Relaxed surfaces of Ca5Te6In2 (R-3m)

Miller indices refer to the conventional cell with roughly a = 4.5 Å, c = 74.3 Å. A slab's termination, or an adsorbate's site, needn't be the most stable one. Unless it was free, the lattice is the bulk crystal's, which may come from another functional.

A (0001) slab (5 Ca, 2 In and 6 Te atoms), relaxed in r2SCAN:
13
Lattice="4.4936 0 0 -2.2468 3.8916 0 0 0 37.2158" pbc="T T F"
In 0 0 7.518
Te 2.247 1.297 9.356
Ca 0 2.594 11.218
Te 0 0 13.063
Ca 2.247 1.297 14.911
Te 0 2.594 16.76
Ca 0 0 18.608
Te 2.247 1.297 20.456
Ca 0 2.594 22.305
Te 0 0 24.152
Ca 2.247 1.297 25.998
Te 0 2.594 27.859
In 0 0 29.698

A (0 1 -1 11) slab (20 Ca, 8 In and 24 Te atoms), relaxed in r2SCAN:
52
Lattice="4.4936 0 0 2.2468 28.5802 0 0 0 27.5414" pbc="T T F"
In 4.494 9.435 7.677
Te 2.247 7.241 7.882
Te 2.247 2.813 8.171
Ca 4.494 5.018 8.254
Ca 4.494 0.612 8.545
Te 4.494 26.957 8.484
Te 4.494 22.509 8.818
Ca 2.247 24.751 8.867
Te 4.494 18.057 9.16
Ca 2.247 20.304 9.209
Te 4.494 13.597 9.537
Ca 2.247 15.865 9.569
In 2.247 11.439 9.779
In 2.247 7.616 11.006
Te 4.494 5.374 11.328
Ca 2.247 3.106 11.397
Te 4.494 0.88 11.636
Ca 4.494 27.222 11.696
Ca 4.494 22.762 12.032
Te 2.247 24.998 11.965
Te 2.247 20.54 12.307
Ca 4.494 18.299 12.379
Ca 4.494 13.818 12.712
Te 2.247 16.079 12.654
Te 2.247 11.581 12.938
In 4.494 9.335 13.056
In 4.494 5.645 14.485
Te 2.247 3.398 14.603
Ca 4.494 1.162 14.829
Te 4.494 27.481 14.887
Te 4.494 23.02 15.234
Ca 2.247 25.261 15.162
Ca 2.247 20.798 15.51
Te 4.494 18.562 15.577
Ca 2.247 16.338 15.845
Te 4.494 14.1 15.905
Ca 2.247 11.874 16.144
Te 4.494 9.606 16.213
In 2.247 7.364 16.536
In 2.247 3.541 17.763
Te 4.494 1.383 18.004
Ca 4.494 27.695 17.972
Ca 4.494 23.256 18.333
Te 2.247 25.503 18.381
Ca 4.494 18.809 18.674
Te 2.247 21.051 18.723
Ca 4.494 14.368 18.996
Te 2.247 16.603 19.058
Ca 4.494 9.961 19.287
Te 2.247 12.166 19.371
Te 2.247 7.738 19.659
In 4.494 5.545 19.864

A (0 1 -1 14) slab (20 Ca, 8 In and 24 Te atoms), relaxed in r2SCAN:
52
Lattice="4.4936 0 0 0 30.7089 0 0 0 25.0081" pbc="T T F"
In 0 20.519 7.301
Te 2.247 22.715 7.418
Te 2.247 27.167 7.522
Te 2.247 0.915 7.665
Ca 0 24.935 7.68
Te 2.247 5.372 7.82
Ca 0 29.385 7.811
Ca 0 3.133 7.958
Te 2.247 9.812 7.98
Ca 0 7.581 8.123
Te 2.247 14.243 8.177
In 0 16.45 8.244
Ca 0 11.994 8.283
In 2.247 18.049 10.517
Te 0 20.229 10.558
Ca 2.247 22.533 10.567
Ca 2.247 27.033 10.739
Te 0 24.784 10.777
Ca 2.247 0.805 10.884
Te 0 29.272 10.917
Ca 2.247 5.279 11.042
Te 0 3.04 11.063
Te 0 7.521 11.231
Ca 2.247 9.752 11.219
In 2.247 14.288 11.336
Te 0 12.013 11.379
Te 2.247 17.975 13.629
In 0 15.701 13.672
Ca 0 20.236 13.789
Te 2.247 22.468 13.777
Te 2.247 26.948 13.945
Ca 0 24.709 13.966
Te 2.247 0.716 14.092
Ca 0 29.184 14.124
Te 2.247 5.205 14.231
Ca 0 2.955 14.269
Ca 0 7.456 14.441
Te 2.247 9.759 14.45
In 0 11.939 14.492
Ca 2.247 17.994 16.725
In 2.247 13.539 16.764
Te 0 15.745 16.832
Ca 2.247 22.408 16.885
Te 0 20.177 17.028
Ca 2.247 26.856 17.05
Ca 2.247 0.603 17.197
Te 0 24.617 17.188
Ca 2.247 5.053 17.328
Te 0 29.074 17.344
Te 0 2.821 17.486
Te 0 7.273 17.59
In 2.247 9.469 17.707
